Relaxed structures: ZrO

Films of ZrO with (10-10) faces were cut to different thicknesses. Each has the bulk's composition, and bare surfaces. The in-plane lattice was held at the bulk's, and all atoms relaxed.

The (10-10) surface of ZrO (P-62m), 7.6 Å film, relaxed in r2SCAN:
10
Lattice="5.2845 0 0 0 3.1927 0 0 0 19.0615" pbc="T T F"
Zr 2.554 1.596 6.66
O 1.107 0 6.793
O 3.736 0 7.588
Zr 0.009 1.596 8.003
O 0.526 0 9.531
Zr 2.666 0 9.531
Zr 0.009 1.596 11.059
O 3.736 0 11.474
O 1.107 0 12.269
Zr 2.554 1.596 12.402

The (10-10) surface of ZrO (P-62m), 7.6 Å film, relaxed in PBEsol:
10
Lattice="5.2497 0 0 0 3.1635 0 0 0 19.0615" pbc="T T F"
Zr 2.538 1.582 6.681
O 1.091 0 6.814
O 3.717 0 7.594
Zr 0.011 1.582 8.018
O 0.519 0 9.531
Zr 2.652 0 9.531
Zr 0.011 1.582 11.043
O 3.717 0 11.468
O 1.091 0 12.248
Zr 2.538 1.582 12.381

The (10-10) surface of ZrO (P-62m), 12.1 Å film, relaxed in r2SCAN:
16
Lattice="5.2845 0 0 0 3.1927 0 0 0 23.6077" pbc="T T F"
Zr 2.557 1.596 6.609
O 1.116 0 6.795
O 3.73 0 7.587
Zr 0.007 1.596 7.995
O 0.507 0 9.513
Zr 2.651 0 9.502
Zr 0.005 1.596 11.049
O 3.714 0 11.361
O 1.072 0 12.247
Zr 2.647 1.596 12.558
Zr 0.009 0 14.106
O 3.149 0 14.095
Zr 2.649 1.596 15.613
O 1.088 0 16.021
O 3.758 0 16.813
Zr 5.199 1.596 16.999

The (10-10) surface of ZrO (P-62m), 12.1 Å film, relaxed in PBEsol:
16
Lattice="5.2497 0 0 0 3.1635 0 0 0 23.6077" pbc="T T F"
Zr 2.539 1.582 6.645
O 1.1 0 6.826
O 3.71 0 7.608
Zr 0.008 1.582 8.024
O 0.5 0 9.529
Zr 2.635 0 9.511
Zr 0.006 1.582 11.056
O 3.692 0 11.366
O 1.067 0 12.241
Zr 2.631 1.582 12.552
Zr 0.011 0 14.097
O 3.125 0 14.079
Zr 2.633 1.582 15.584
O 1.085 0 15.999
O 3.725 0 16.782
Zr 5.164 1.582 16.962

The (10-10) surface of ZrO (P-62m), 16.7 Å film, relaxed in r2SCAN:
22
Lattice="5.2845 0 0 0 3.1927 0 0 0 28.1538" pbc="T T F"
Zr 2.557 1.596 6.595
O 1.117 0 6.776
O 3.728 0 7.575
Zr 0.005 1.596 7.978
O 0.506 0 9.494
Zr 2.649 0 9.49
Zr 0.003 1.596 11.033
O 3.716 0 11.349
O 1.073 0 12.221
Zr 2.645 1.596 12.551
Zr 0.002 0 14.077
O 3.143 0 14.077
Zr 2.645 1.596 15.603
O 1.073 0 15.933
O 3.716 0 16.805
Zr 0.003 1.596 17.121
O 0.506 0 18.659
Zr 2.649 0 18.664
Zr 0.005 1.596 20.176
O 3.728 0 20.579
O 1.117 0 21.378
Zr 2.557 1.596 21.559

The (10-10) surface of ZrO (P-62m), 16.7 Å film, relaxed in PBEsol:
22
Lattice="5.2497 0 0 0 3.1635 0 0 0 28.1538" pbc="T T F"
Zr 2.541 1.582 6.646
O 1.102 0 6.823
O 3.709 0 7.612
Zr 0.006 1.582 8.021
O 0.5 0 9.526
Zr 2.634 0 9.512
Zr 0.003 1.582 11.05
O 3.693 0 11.37
O 1.067 0 12.23
Zr 2.627 1.582 12.559
Zr 0.002 0 14.077
O 3.117 0 14.077
Zr 2.627 1.582 15.595
O 1.067 0 15.924
O 3.693 0 16.784
Zr 0.003 1.582 17.103
O 0.5 0 18.628
Zr 2.634 0 18.641
Zr 0.006 1.582 20.133
O 3.709 0 20.542
O 1.102 0 21.331
Zr 2.541 1.582 21.508
